Relaxed structures from a DFT study of the ligand transfer O* + SF4 → O-SF3* + F*, which hands F to a top Zr atom (originally bonded to 6 O) on bare monoclinic ZrO2(-111)

They can include metastable forms and reference structures, such as a clean host or a free molecule. Learned potentials proposed many of the starting structures, and made any amorphous part.

A slab (F4O72SZr36), relaxed in r2SCAN+rVV10 with the first 36 atoms held:
113
Lattice="11.9703 0 0 -4.9808 11.1149 0 0 0 25" pbc="T T F"
O 8.003 3.232 6
O 2.352 6.937 6
O -3.298 10.642 6
O 10.682 0.442 6.446
O 5.031 4.147 6.446
O -0.619 7.852 6.446
O 4.436 0.532 6.537
O -1.214 4.237 6.537
O 5.106 7.942 6.537
O 8.232 0.659 6.927
Zr 9.528 2.347 6.899
O 2.582 4.364 6.927
Zr 3.877 6.052 6.899
O -3.069 8.069 6.927
Zr -1.773 9.757 6.899
O 1.8 2.027 7.142
O 8.12 5.732 7.142
O 2.47 9.437 7.142
Zr 3.832 2.599 7.155
Zr -1.819 6.304 7.155
Zr 4.501 10.009 7.155
Zr 6.307 0.128 7.431
Zr 0.589 0.353 7.428
Zr 0.657 3.833 7.431
Zr 6.909 4.058 7.428
Zr 6.976 7.538 7.431
Zr 1.258 7.763 7.428
O 5.876 2.143 7.948
O 0.226 5.848 7.948
O 6.546 9.553 7.948
O -0.562 2.257 8.149
O 5.758 5.962 8.149
O 0.108 9.667 8.149
O 8.593 3.098 8.498
O 2.943 6.803 8.498
O -2.708 10.508 8.498
O 3.766 2.943 9.149
O -1.876 6.643 9.138
O 4.442 10.359 9.137
O 6.686 0.215 9.514
O 1.046 3.916 9.516
O 7.36 7.617 9.508
O 0.242 0.304 9.737
O 6.564 4.007 9.734
O 0.91 7.703 9.74
Zr 6.209 9.476 10.048
Zr 5.527 2.078 10.074
Zr -0.101 5.764 10.051
O 4.253 0.471 10.244
O -1.399 4.176 10.224
O 4.927 7.88 10.23
Zr -0.275 2.291 10.288
Zr 6.038 5.988 10.285
Zr 0.393 9.694 10.286
Zr 8.616 3.598 10.511
Zr 2.964 7.307 10.515
Zr -2.688 11.011 10.517
O 9.736 1.721 10.592
O 4.079 5.432 10.574
O -1.572 9.124 10.57
Zr -2.848 7.534 10.746
Zr 8.443 0.124 10.754
Zr 2.822 3.821 10.793
O 1.773 1.889 11.092
O 8.099 5.591 11.073
O 2.45 9.302 11.06
O 7.301 1.977 11.301
O 1.651 5.667 11.312
O -4.011 9.376 11.289
O 4.591 2.997 11.695
O -1.074 6.662 11.666
O 5.234 10.365 11.663
O -0.282 2.77 12.317
O 6.037 6.409 12.326
O 0.381 10.107 12.316
O 3.237 7.351 12.648
O -2.423 11.013 12.641
O 8.846 3.638 12.668
O -3.197 7.446 12.847
O 8.101 0.029 12.857
O 2.468 3.738 12.913
Zr 1.4 1.812 13.379
Zr 7.677 2.039 13.39
Zr 7.763 5.544 13.357
Zr 2.029 5.772 13.392
Zr 2.092 9.237 13.382
Zr -3.628 9.455 13.373
Zr -1.139 6.997 13.649
Zr 5.167 10.686 13.648
O 0.212 0.139 13.702
O 5.708 1.499 13.72
O 0.897 7.559 13.728
Zr 4.452 3.245 13.777
O 6.407 8.916 13.827
Zr -1.196 3.542 13.913
O 6.599 3.843 13.938
O 0.096 5.222 13.864
Zr 5.108 7.236 13.904
Zr -0.536 10.932 13.895
O 9.546 1.639 14.26
O 3.259 1.666 14.343
O 3.888 5.418 14.288
O -2.344 5.458 14.343
O -1.761 9.047 14.276
O 3.973 9.142 14.369
O 0.314 2.658 14.811
O 6.675 6.391 14.81
O 1.012 10.099 14.803
F 4.809 3.231 15.946
F 7.041 2.518 16.168
S 6.531 4.018 16.3
F 8.051 4.468 16.6
F 6.204 3.867 17.833

A slab (F4O72SZr36), relaxed in r2SCAN+rVV10 with the first 36 atoms held:
113
Lattice="11.9703 0 0 -4.9808 11.1149 0 0 0 25" pbc="T T F"
O 8.003 3.232 6
O 2.352 6.937 6
O -3.298 10.642 6
O 10.682 0.442 6.446
O 5.031 4.147 6.446
O -0.619 7.852 6.446
O 4.436 0.532 6.537
O -1.214 4.237 6.537
O 5.106 7.942 6.537
O 8.232 0.659 6.927
Zr 9.528 2.347 6.899
O 2.582 4.364 6.927
Zr 3.877 6.052 6.899
O -3.069 8.069 6.927
Zr -1.773 9.757 6.899
O 1.8 2.027 7.142
O 8.12 5.732 7.142
O 2.47 9.437 7.142
Zr 3.832 2.599 7.155
Zr -1.819 6.304 7.155
Zr 4.501 10.009 7.155
Zr 6.307 0.128 7.431
Zr 0.589 0.353 7.428
Zr 0.657 3.833 7.431
Zr 6.909 4.058 7.428
Zr 6.976 7.538 7.431
Zr 1.258 7.763 7.428
O 5.876 2.143 7.948
O 0.226 5.848 7.948
O 6.546 9.553 7.948
O -0.562 2.257 8.149
O 5.758 5.962 8.149
O 0.108 9.667 8.149
O 8.593 3.098 8.498
O 2.943 6.803 8.498
O -2.708 10.508 8.498
O 3.762 2.961 9.144
O -1.868 6.663 9.139
O 4.454 10.38 9.133
O 6.686 0.21 9.51
O 1.047 3.919 9.511
O 7.369 7.635 9.513
O 0.244 0.305 9.736
O 6.564 4.013 9.74
O 0.911 7.698 9.746
Zr 5.514 2.085 10.079
Zr -0.098 5.758 10.05
Zr 6.211 9.482 10.051
O 4.248 0.461 10.21
O -1.408 4.181 10.192
O 4.915 7.887 10.166
Zr -0.28 2.3 10.271
Zr 6.044 6.001 10.287
Zr 0.397 9.693 10.27
Zr 8.612 3.608 10.516
Zr 2.976 7.305 10.508
Zr -2.679 11.023 10.522
O 9.742 1.722 10.607
O 4.099 5.435 10.622
O -1.565 9.138 10.607
Zr 8.445 0.129 10.741
Zr 2.843 3.803 10.813
Zr -2.844 7.541 10.753
O 2.458 9.302 11.041
O 1.752 1.901 11.082
O 8.105 5.602 11.067
O 7.298 1.975 11.286
O 1.656 5.646 11.324
O -3.997 9.407 11.307
O 4.541 2.924 11.678
O -1.081 6.641 11.671
O 5.21 10.329 11.67
O -0.267 2.842 12.298
O 6.089 6.592 12.284
O 0.419 10.132 12.302
O 3.235 7.378 12.634
O 2.6 0.004 12.693
O 8.891 3.633 12.66
O 8.082 0.047 12.843
O -3.179 7.48 12.856
O 2.508 3.713 12.979
Zr 1.341 1.857 13.334
Zr 7.756 5.573 13.347
Zr 2.14 9.216 13.331
Zr 7.627 2.058 13.356
Zr 2.024 5.781 13.382
Zr -3.619 9.495 13.378
O 0.179 0.185 13.546
O 6.516 3.898 13.5
Zr 5.157 10.731 13.647
Zr -1.136 6.999 13.651
O 0.895 7.564 13.675
O 5.668 1.522 13.825
Zr 4.56 3.404 13.856
Zr -1.239 3.567 13.901
O 0.099 5.229 13.897
Zr 5.141 7.283 13.902
Zr -0.468 10.871 13.904
O 6.459 8.987 13.959
O 9.508 1.655 14.25
O 3.907 5.487 14.241
O -2.353 5.463 14.348
O -1.736 9.072 14.266
O 3.989 9.163 14.342
O 3.136 1.633 14.693
O 0.256 2.625 14.788
O 6.656 6.359 14.776
O 1.048 10.039 14.794
F 4.891 3.348 15.794
F 1.935 0.595 16.388
S 3.166 1.603 16.452
F 2.405 2.964 16.471
F 2.992 1.586 18.11

A slab (F4O72SZr36), relaxed in r2SCAN+rVV10 with the first 36 atoms held:
113
Lattice="11.9703 0 0 -4.9808 11.1149 0 0 0 25" pbc="T T F"
O 8.003 3.232 6
O 2.352 6.937 6
O -3.298 10.642 6
O 10.682 0.442 6.446
O 5.031 4.147 6.446
O -0.619 7.852 6.446
O 4.436 0.532 6.537
O -1.214 4.237 6.537
O 5.106 7.942 6.537
O 8.232 0.659 6.927
Zr 9.528 2.347 6.899
O 2.582 4.364 6.927
Zr 3.877 6.052 6.899
O -3.069 8.069 6.927
Zr -1.773 9.757 6.899
O 1.8 2.027 7.142
O 8.12 5.732 7.142
O 2.47 9.437 7.142
Zr 3.832 2.599 7.155
Zr -1.819 6.304 7.155
Zr 4.501 10.009 7.155
Zr 6.307 0.128 7.431
Zr 0.589 0.353 7.428
Zr 0.657 3.833 7.431
Zr 6.909 4.058 7.428
Zr 6.976 7.538 7.431
Zr 1.258 7.763 7.428
O 5.876 2.143 7.948
O 0.226 5.848 7.948
O 6.546 9.553 7.948
O -0.562 2.257 8.149
O 5.758 5.962 8.149
O 0.108 9.667 8.149
O 8.593 3.098 8.498
O 2.943 6.803 8.498
O -2.708 10.508 8.498
O 3.779 2.981 9.144
O -1.868 6.674 9.135
O 4.451 10.389 9.134
O 6.694 0.226 9.513
O 1.059 3.917 9.516
O 7.365 7.623 9.504
O 0.248 0.311 9.744
O 6.567 4.015 9.735
O 0.908 7.718 9.743
Zr -0.095 5.766 10.045
Zr 6.21 9.478 10.045
O 4.233 0.468 10.148
Zr 5.517 2.092 10.089
O -1.4 4.179 10.163
O 4.911 7.896 10.163
Zr -0.264 2.305 10.287
Zr 6.041 6 10.285
Zr 0.387 9.724 10.285
Zr 8.624 3.619 10.503
Zr 2.965 7.329 10.507
Zr -2.679 11.018 10.514
O 9.754 1.731 10.629
O 4.098 5.448 10.629
O -1.546 9.128 10.648
Zr 8.45 0.14 10.738
Zr -2.851 7.527 10.748
Zr 2.854 3.818 10.803
O 1.797 1.893 11.089
O 8.098 5.601 11.067
O 2.428 9.33 11.057
O 7.312 1.987 11.302
O 1.656 5.681 11.292
O -4.015 9.372 11.285
O 4.569 2.913 11.702
O -1.117 6.592 11.665
O 5.22 10.332 11.669
O -0.205 2.878 12.293
O 6.085 6.584 12.286
O 0.452 10.4 12.304
O 3.253 7.411 12.628
O -2.413 11.01 12.636
O 8.947 3.662 12.65
O 8.129 0.086 12.861
O 2.486 3.8 12.929
O -3.185 7.468 12.863
Zr 1.493 1.845 13.339
Zr 7.778 2.099 13.346
Zr 2.008 5.83 13.347
Zr 2.123 9.279 13.333
Zr 7.743 5.552 13.359
Zr -3.644 9.477 13.353
O 6.521 3.841 13.507
O 0.847 7.616 13.47
O 0.221 0.196 13.588
Zr -1.155 7.002 13.637
Zr 5.192 10.732 13.644
Zr 4.479 3.48 13.893
Zr -1.126 3.574 13.913
Zr 5.125 7.298 13.89
O 6.436 8.985 13.942
Zr -0.573 10.858 13.939
O 0.123 5.294 13.967
O 3.439 1.68 14.172
O 9.606 1.7 14.243
O 3.873 5.518 14.238
O -2.349 5.456 14.347
O -1.75 9.095 14.269
O 3.978 9.191 14.345
O 6.077 1.509 14.536
O 0.397 2.662 14.779
O 6.629 6.342 14.773
O 0.963 9.931 14.772
F 4.647 3.468 15.855
F 7.352 0.554 16.292
S 6.28 1.715 16.273
F 4.953 0.848 16.435
F 6.326 1.708 17.943

A slab (F4O72SZr36), relaxed in r2SCAN+rVV10 with the first 36 atoms held:
113
Lattice="11.9703 0 0 -4.9808 11.1149 0 0 0 25" pbc="T T F"
O 8.003 3.232 6
O 2.352 6.937 6
O -3.298 10.642 6
O 10.682 0.442 6.446
O 5.031 4.147 6.446
O -0.619 7.852 6.446
O 4.436 0.532 6.537
O -1.214 4.237 6.537
O 5.106 7.942 6.537
O 8.232 0.659 6.927
Zr 9.528 2.347 6.899
O 2.582 4.364 6.927
Zr 3.877 6.052 6.899
O -3.069 8.069 6.927
Zr -1.773 9.757 6.899
O 1.8 2.027 7.142
O 8.12 5.732 7.142
O 2.47 9.437 7.142
Zr 3.832 2.599 7.155
Zr -1.819 6.304 7.155
Zr 4.501 10.009 7.155
Zr 6.307 0.128 7.431
Zr 0.589 0.353 7.428
Zr 0.657 3.833 7.431
Zr 6.909 4.058 7.428
Zr 6.976 7.538 7.431
Zr 1.258 7.763 7.428
O 5.876 2.143 7.948
O 0.226 5.848 7.948
O 6.546 9.553 7.948
O -0.562 2.257 8.149
O 5.758 5.962 8.149
O 0.108 9.667 8.149
O 8.593 3.098 8.498
O 2.943 6.803 8.498
O -2.708 10.508 8.498
O 3.77 2.963 9.14
O -1.879 6.647 9.128
O 4.449 10.382 9.136
O 6.698 0.223 9.511
O 1.041 3.91 9.526
O 7.364 7.631 9.505
O 0.252 0.328 9.734
O 6.559 4.007 9.737
O 0.902 7.713 9.74
Zr 5.537 2.075 10.043
Zr 6.207 9.483 10.043
Zr -0.088 5.776 10.058
O 4.253 0.466 10.174
O 4.921 7.894 10.182
Zr -0.294 2.308 10.343
O -1.386 4.16 10.251
Zr 6.04 6.014 10.299
Zr 0.407 9.703 10.303
Zr 8.609 3.611 10.511
Zr 2.956 7.316 10.523
Zr -2.669 10.996 10.469
O 9.737 1.736 10.619
O 4.102 5.426 10.589
O -1.549 9.127 10.618
Zr -2.86 7.532 10.735
Zr 8.442 0.124 10.758
Zr 2.806 3.879 10.772
O 1.801 1.885 11.071
O 8.081 5.597 11.066
O 2.463 9.306 11.053
O 7.305 1.99 11.304
O 1.658 5.683 11.298
O -4.002 9.417 11.282
O -1.162 6.58 11.627
O 4.552 2.922 11.664
O 5.271 10.398 11.653
O 6.059 6.566 12.313
O 0.47 10.303 12.3
O -0.208 2.713 12.473
O 3.312 7.341 12.607
O -2.382 11.068 12.611
O 8.947 3.656 12.675
O 8.11 0.029 12.849
O -3.191 7.507 12.826
O 2.439 3.748 12.886
Zr 1.601 1.749 13.181
O 0.795 7.62 13.23
Zr 7.706 2.034 13.379
Zr 7.693 5.601 13.368
Zr 2.134 9.192 13.4
Zr -3.619 9.486 13.369
Zr 2.06 5.827 13.481
Zr 4.559 3.3 13.638
O 6.583 3.861 13.585
Zr -1.141 7.066 13.581
Zr 5.21 10.732 13.626
O 0.309 0.24 13.825
Zr -1.349 3.702 13.932
O 0.113 5.243 13.933
Zr 5.059 7.26 13.949
O 6.457 8.971 13.859
Zr -0.458 10.946 13.919
O 5.83 1.524 13.995
O 4.084 5.255 14.111
O 9.608 1.631 14.203
O -1.734 9.094 14.239
O 3.34 1.71 14.325
O -2.375 5.538 14.27
O 4.039 9.212 14.322
O 6.638 6.399 14.813
O 1.003 9.978 14.817
O 0.723 2.668 15.148
F 2.562 7.074 15.051
F -1.502 3.513 15.937
S 0.172 1.996 16.334
F 1.369 1.004 16.71
F 0.509 2.978 17.504

A slab (F4O72SZr36), relaxed in r2SCAN+rVV10 with the first 36 atoms held:
113
Lattice="11.9703 0 0 -4.9808 11.1149 0 0 0 25" pbc="T T F"
O 8.003 3.232 6
O 2.352 6.937 6
O -3.298 10.642 6
O 10.682 0.442 6.446
O 5.031 4.147 6.446
O -0.619 7.852 6.446
O 4.436 0.532 6.537
O -1.214 4.237 6.537
O 5.106 7.942 6.537
O 8.232 0.659 6.927
Zr 9.528 2.347 6.899
O 2.582 4.364 6.927
Zr 3.877 6.052 6.899
O -3.069 8.069 6.927
Zr -1.773 9.757 6.899
O 1.8 2.027 7.142
O 8.12 5.732 7.142
O 2.47 9.437 7.142
Zr 3.832 2.599 7.155
Zr -1.819 6.304 7.155
Zr 4.501 10.009 7.155
Zr 6.307 0.128 7.431
Zr 0.589 0.353 7.428
Zr 0.657 3.833 7.431
Zr 6.909 4.058 7.428
Zr 6.976 7.538 7.431
Zr 1.258 7.763 7.428
O 5.876 2.143 7.948
O 0.226 5.848 7.948
O 6.546 9.553 7.948
O -0.562 2.257 8.149
O 5.758 5.962 8.149
O 0.108 9.667 8.149
O 8.593 3.098 8.498
O 2.943 6.803 8.498
O -2.708 10.508 8.498
O 3.774 2.951 9.139
O -1.883 6.628 9.139
O 4.443 10.363 9.135
O 6.693 0.216 9.512
O 1.038 3.917 9.525
O 7.361 7.623 9.508
O 0.245 0.315 9.743
O 6.561 4.005 9.736
O 0.909 7.706 9.733
Zr 5.541 2.069 10.05
Zr 6.209 9.483 10.047
Zr -0.105 5.774 10.052
O 4.258 0.468 10.211
O 4.919 7.885 10.205
O -1.387 4.169 10.283
Zr 6.047 5.997 10.284
Zr 0.396 9.696 10.288
Zr -0.289 2.301 10.361
Zr 8.614 3.599 10.522
Zr 2.966 7.31 10.521
Zr -2.681 10.997 10.484
O 9.727 1.725 10.594
O 4.091 5.427 10.593
O -1.568 9.129 10.566
Zr -2.855 7.539 10.75
Zr 8.446 0.122 10.755
Zr 2.809 3.848 10.753
O 1.803 1.882 11.069
O 8.1 5.586 11.069
O 2.447 9.291 11.056
O 7.301 1.986 11.303
O 1.645 5.68 11.31
O -4.006 9.401 11.284
O 4.567 2.946 11.665
O -1.069 6.686 11.653
O 5.244 10.374 11.657
O 6.06 6.514 12.294
O 0.395 10.155 12.317
O -0.248 2.65 12.428
O -2.403 11.048 12.626
O 8.914 3.638 12.705
O 3.229 7.334 12.66
O 8.072 0.013 12.831
O 2.455 3.731 12.849
O -3.199 7.488 12.822
Zr 1.516 1.741 13.234
Zr 7.684 2.029 13.384
Zr 7.721 5.557 13.364
Zr 2.02 5.734 13.401
Zr 2.108 9.222 13.375
Zr -3.626 9.469 13.378
O 6.54 3.858 13.631
Zr -1.138 7.033 13.632
Zr 5.179 10.707 13.643
Zr 4.519 3.298 13.65
O 0.901 7.539 13.709
O 0.263 0.172 13.752
O 6.432 8.935 13.848
O 5.768 1.519 13.895
O 0.078 5.188 13.878
Zr 5.116 7.256 13.899
Zr -0.5 10.938 13.924
Zr -1.341 3.627 14.03
O 9.569 1.555 14.172
O 3.938 5.357 14.213
O 3.32 1.718 14.311
O -2.371 5.551 14.269
O -1.748 9.078 14.26
O 3.982 9.152 14.348
O 6.638 6.373 14.794
O 1.019 10.059 14.807
O 0.541 2.683 14.958
F 10.121 3.529 15.895
F 2.137 4.046 15.877
S 0.946 3.1 16.477
F 1.71 1.721 16.654
F 1.643 3.507 17.99
